Relaxed crystal structures

CaBi2O4 (C2/c), relaxed in HSE06:
{"group": "C2/c", "cell": {"a": 17.014, "b": 11.887, "c": 12.419, "beta": 125.51}, "sites": [["Ca", "8f", 0.0477, 0.0978, 0.4198], ["Ca", "8f", 0.2017, 0.209, 0.3358], ["Bi", "8f", 0.0641, 0.3998, 0.4417], ["Bi", "8f", 0.0807, 0.2577, 0.9893], ["Bi", "8f", 0.1487, 0.092, 0.7671], ["Bi", "8f", 0.1939, 0.4529, 0.7836], ["O", "8f", 0.0009, 0.109, 0.9221], ["O", "8f", 0.0579, 0.366, 0.6032], ["O", "8f", 0.0606, 0.2777, 0.1375], ["O", "8f", 0.1004, 0.0602, 0.2844], ["O", "8f", 0.1465, 0.2674, 0.4598], ["O", "8f", 0.1837, 0.0669, 0.6339], ["O", "8f", 0.2009, 0.4808, 0.622], ["O", "8f", 0.2229, 0.1896, 0.1628]]}

CaBi2Te4 (R-3m), relaxed in HSE06:
{"group": "R-3m", "cell": {"a": 4.427, "c": 44.46}, "sites": [["Ca", "3a", 0, 0, 0], ["Bi", "6c", 0, 0, 0.4217], ["Te", "6c", 0, 0, 0.1257], ["Te", "6c", 0, 0, 0.2913]]}

Ca3Bi2Ge3O12 (P21/m), relaxed in HSE06:
{"group": "P2_1/m", "cell": {"a": 9.992, "b": 6.791, "c": 10.267, "beta": 119.62}, "sites": [["Ca", "4f", 0.334, 0.0124, 0.6663], ["Ca", "2e", 0.7072, 0.25, 0.6869], ["Bi", "2e", 0.2686, 0.25, 0.0296], ["Bi", "2e", 0.9717, 0.25, 0.2565], ["Ge", "2e", 0.399, 0.25, 0.367], ["Ge", "2e", 0.6128, 0.25, 0.0186], ["Ge", "2e", 0.9733, 0.25, 0.5902], ["O", "2e", 0.3839, 0.25, 0.5261], ["O", "2e", 0.4941, 0.25, 0.8309], ["O", "2e", 0.1618, 0.25, 0.6369], ["O", "2e", 0.5985, 0.25, 0.4368], ["O", "2e", 0.5092, 0.25, 0.1198], ["O", "2e", 0.8628, 0.25, 0.3867], ["O", "4f", 0.3177, 0.0577, 0.2326], ["O", "4f", 0.745, 0.0535, 0.0962], ["O", "4f", 0.9056, 0.0465, 0.6456]]}

Sr2Ca2Bi2O (I4/mmm), relaxed in HSE06:
{"group": "I4/mmm", "cell": {"a": 4.838, "c": 17.192}, "sites": [["Sr", "4e", 0, 0, 0.1639], ["Ca", "4c", 0, 0.5, 0], ["Bi", "4e", 0, 0, 0.3653], ["O", "2a", 0, 0, 0]]}
